Relaxed structures: P63/mmc Nd(0001) on P21/c ZrO2(110)

10 cells of Nd(0001) on 3 of ZrO2(110), with [1-210] along [1-10]; the film is strained by −0.7% and −0.9% in the plane and +0.7% along its normal. The learned potential PET-MAD placed the film on the substrate, for up to three pairs of terminations. DFT then relaxed up to 6 Å on each side of the interface, with the rest of the substrate held and the rest of the film rigid, and the same atoms of each slab alone.

The interface (Nd40O120Zr60), relaxed in r2SCAN+rVV10:
220
Lattice="-0.8306 7.2795 0 -15.9546 0 0 0 0 40.96" pbc="T T F"
O -13.174 4.173 6.65
O -7.856 4.173 6.65
O -2.538 4.173 6.65
O -15.693 4.269 6.705
O -10.375 4.269 6.705
O -5.057 4.269 6.705
O -12.872 7.166 6.781
O -7.554 7.166 6.781
O -2.236 7.166 6.781
O -14.65 0.494 6.987
O -9.332 0.494 6.987
O -4.014 0.494 6.987
Zr -14.52 2.585 7.024
Zr -9.202 2.585 7.024
Zr -3.884 2.585 7.024
Zr -14.417 5.926 7.151
Zr -9.099 5.926 7.151
Zr -3.781 5.926 7.151
O -16.197 2.266 8.145
O -10.879 2.266 8.145
O -5.561 2.266 8.145
Zr -11.851 4.085 8.278
Zr -6.532 4.085 8.278
Zr -1.214 4.085 8.278
Zr -11.016 0.221 8.432
Zr -5.697 0.221 8.432
Zr -0.379 0.221 8.432
O -13.52 2.708 8.675
O -8.201 2.708 8.675
O -2.883 2.708 8.675
O -15.898 5.817 8.741
O -10.58 5.817 8.741
O -5.261 5.817 8.741
O -13.26 5.721 8.857
O -7.942 5.721 8.857
O -2.624 5.721 8.857
O -12.216 0.65 10.205
O -6.898 0.65 10.205
O -1.58 0.65 10.205
O -14.869 0.74 10.286
O -9.55 0.74 10.286
O -4.232 0.74 10.286
O -11.858 3.644 10.375
O -6.539 3.644 10.375
O -1.221 3.644 10.375
Zr -14.511 6.253 10.516
Zr -9.193 6.253 10.516
Zr -3.875 6.253 10.516
Zr -13.584 2.401 10.72
Zr -8.265 2.401 10.72
Zr -2.947 2.401 10.72
O -14.517 4.216 10.96
O -9.199 4.216 10.96
O -3.881 4.216 10.96
O -16.26 5.966 11.688
O -10.942 5.966 11.688
O -5.623 5.966 11.688
Zr -10.996 0.512 11.997
Zr -5.677 0.512 11.997
Zr -0.359 0.512 11.997
Zr -16.259 3.964 12.19
Zr -10.941 3.964 12.19
Zr -5.623 3.964 12.19
O -13.601 6.591 12.296
O -8.283 6.591 12.296
O -2.964 6.591 12.296
O -15.027 2.185 12.405
O -9.709 2.185 12.405
O -4.391 2.185 12.405
O -12.368 2.24 12.458
O -7.05 2.24 12.458
O -1.732 2.24 12.458
O -12.227 4.419 13.851
O -6.909 4.419 13.851
O -1.591 4.419 13.851
O -14.886 4.474 13.904
O -9.568 4.474 13.904
O -4.25 4.474 13.904
O -10.995 0.068 14.013
O -5.677 0.068 14.013
O -0.358 0.068 14.013
Zr -13.655 2.695 14.119
Zr -8.336 2.695 14.119
Zr -3.018 2.695 14.119
Zr -13.6 6.147 14.311
Zr -8.282 6.147 14.311
Zr -2.963 6.147 14.311
O -13.654 0.693 14.62
O -8.335 0.693 14.62
O -3.017 0.693 14.62
O -15.429 2.43 15.327
O -10.111 2.43 15.327
O -4.793 2.43 15.327
Zr -16.314 4.255 15.636
Zr -10.996 4.255 15.636
Zr -5.677 4.255 15.636
Zr -15.428 0.428 15.828
Zr -10.11 0.428 15.828
Zr -4.792 0.428 15.828
O -12.77 3.055 15.935
O -7.452 3.055 15.935
O -2.134 3.055 15.935
O -15.027 5.928 16.043
O -9.709 5.928 16.043
O -4.391 5.928 16.043
O -12.368 5.983 16.096
O -7.05 5.983 16.096
O -1.732 5.983 16.096
O -14.056 0.938 17.542
O -11.397 0.883 17.489
O -8.738 0.938 17.542
O -6.079 0.883 17.489
O -3.419 0.938 17.542
O -0.76 0.883 17.489
O -16.313 3.811 17.651
O -10.995 3.811 17.651
O -5.677 3.811 17.651
Zr -13.655 6.438 17.757
Zr -8.336 6.438 17.757
Zr -3.018 6.438 17.757
Zr -12.769 2.611 17.95
Zr -7.451 2.611 17.95
Zr -2.133 2.611 17.95
O -13.654 4.436 18.259
O -8.335 4.436 18.259
O -3.017 4.436 18.259
O -10.162 6.151 18.897
O -4.824 6.181 18.942
O -15.425 6.16 18.959
Zr -15.493 0.709 19.238
Zr -4.86 0.747 19.239
Zr -10.162 0.723 19.26
Zr -15.397 4.146 19.447
Zr -4.783 4.18 19.439
Zr -10.096 4.173 19.471
O -12.819 6.845 19.624
O -2.13 6.761 19.567
O -7.548 6.889 19.602
O -14.168 2.353 19.711
O -8.852 2.389 19.689
O -3.554 2.398 19.691
O -6.222 2.484 19.741
O -0.893 2.45 19.73
O -11.519 2.459 19.767
O -11.385 4.624 21.149
O -0.775 4.617 21.073
O -6.095 4.695 21.054
O -10.048 0.176 21.213
O -15.533 0.336 21.237
O -4.907 0.376 21.21
O -14.026 4.59 21.155
O -8.729 4.74 21.164
O -3.406 4.668 21.169
Zr -2.14 2.93 21.413
Zr -7.489 2.989 21.407
Zr -12.74 2.918 21.503
Zr -12.649 6.304 21.625
Zr -2.062 6.334 21.639
Zr -7.447 6.417 21.62
O -2.153 0.904 21.806
O -12.518 0.96 22.192
O -7.292 1.061 22.222
O -9.336 2.65 22.488
O -3.923 2.674 22.822
Zr -15.471 4.411 22.812
Zr -4.858 4.56 22.801
Zr -14.44 0.431 22.913
Zr -3.831 0.548 22.907
O -14.496 2.562 22.869
Zr -10.12 4.499 22.949
Zr -9.206 0.659 23.013
O -14.094 5.982 23.241
O -1.234 3.215 23.261
O -6.689 3.56 23.262
O -8.828 6.131 23.347
O -3.509 6.11 23.331
O -0.732 6.124 23.306
O -6.091 6.275 23.265
O -11.976 3.471 23.365
O -11.403 6.259 23.45
Nd -6.2 1.853 24.878
Nd -12.116 1.566 25.086
Nd -2.841 3.141 25.087
Nd -7.185 5.241 25.148
Nd -12.918 5.015 25.165
Nd -15.468 2.439 25.391
Nd -16.386 6.423 25.71
Nd -10.072 6.604 25.798
Nd -3.989 6.693 25.854
Nd -9.287 2.93 26.156
Nd -5.506 3.588 28.17
Nd -2.003 1.827 28.394
Nd -11.886 2.963 28.435
Nd -12.328 6.617 28.377
Nd -6.055 7.233 28.386
Nd -15.173 4.264 28.456
Nd -14.665 0.623 28.597
Nd -2.527 5.461 28.564
Nd -8.355 1.298 28.676
Nd -8.829 5.014 28.702
Nd -2.828 0.139 31.506
Nd -12.484 0.867 31.506
Nd -6.185 1.595 31.506
Nd -15.841 2.323 31.506
Nd -9.542 3.051 31.506
Nd -3.243 3.779 31.506
Nd -12.899 4.506 31.506
Nd -6.6 5.234 31.506
Nd -16.256 5.962 31.506
Nd -9.957 6.69 31.506
Nd -0.739 0.38 34.357
Nd -10.395 1.108 34.357
Nd -4.096 1.836 34.357
Nd -13.752 2.564 34.357
Nd -7.453 3.292 34.357
Nd -1.155 4.02 34.357
Nd -10.81 4.748 34.357
Nd -4.512 5.476 34.357
Nd -14.168 6.204 34.357
Nd -7.869 6.932 34.357

The strained slab of P63/mmc Nd(0001) alone (Nd40), relaxed in r2SCAN+rVV10:
40
Lattice="-0.8306 7.2795 0 -15.9546 0 0 0 0 22.4" pbc="T T F"
Nd -3.188 0.466 6.93
Nd -12.834 1.206 6.935
Nd -16.175 2.663 6.933
Nd -9.9 3.398 6.935
Nd -3.597 4.132 6.929
Nd -6.939 5.583 6.933
Nd -16.602 6.306 6.949
Nd -10.295 7.046 6.919
Nd -6.515 1.944 6.976
Nd -13.247 4.819 6.965
Nd -5.385 0.219 9.796
Nd -15.041 0.955 9.776
Nd -8.751 1.671 9.793
Nd -2.445 2.401 9.759
Nd -12.096 3.121 9.798
Nd -5.798 3.866 9.793
Nd -15.467 4.59 9.796
Nd -9.164 5.31 9.764
Nd -2.857 6.048 9.785
Nd -12.512 6.76 9.774
Nd -3.094 0.522 12.86
Nd -12.75 1.25 12.86
Nd -6.451 1.978 12.86
Nd -16.107 2.705 12.86
Nd -9.808 3.433 12.86
Nd -3.509 4.161 12.86
Nd -13.165 4.889 12.86
Nd -6.866 5.617 12.86
Nd -16.522 6.345 12.86
Nd -10.223 7.073 12.86
Nd -7.304 0.035 15.711
Nd -1.005 0.763 15.711
Nd -10.661 1.491 15.711
Nd -4.362 2.219 15.711
Nd -14.018 2.947 15.711
Nd -7.719 3.675 15.711
Nd -1.421 4.403 15.711
Nd -11.076 5.131 15.711
Nd -4.778 5.859 15.711
Nd -14.433 6.586 15.711
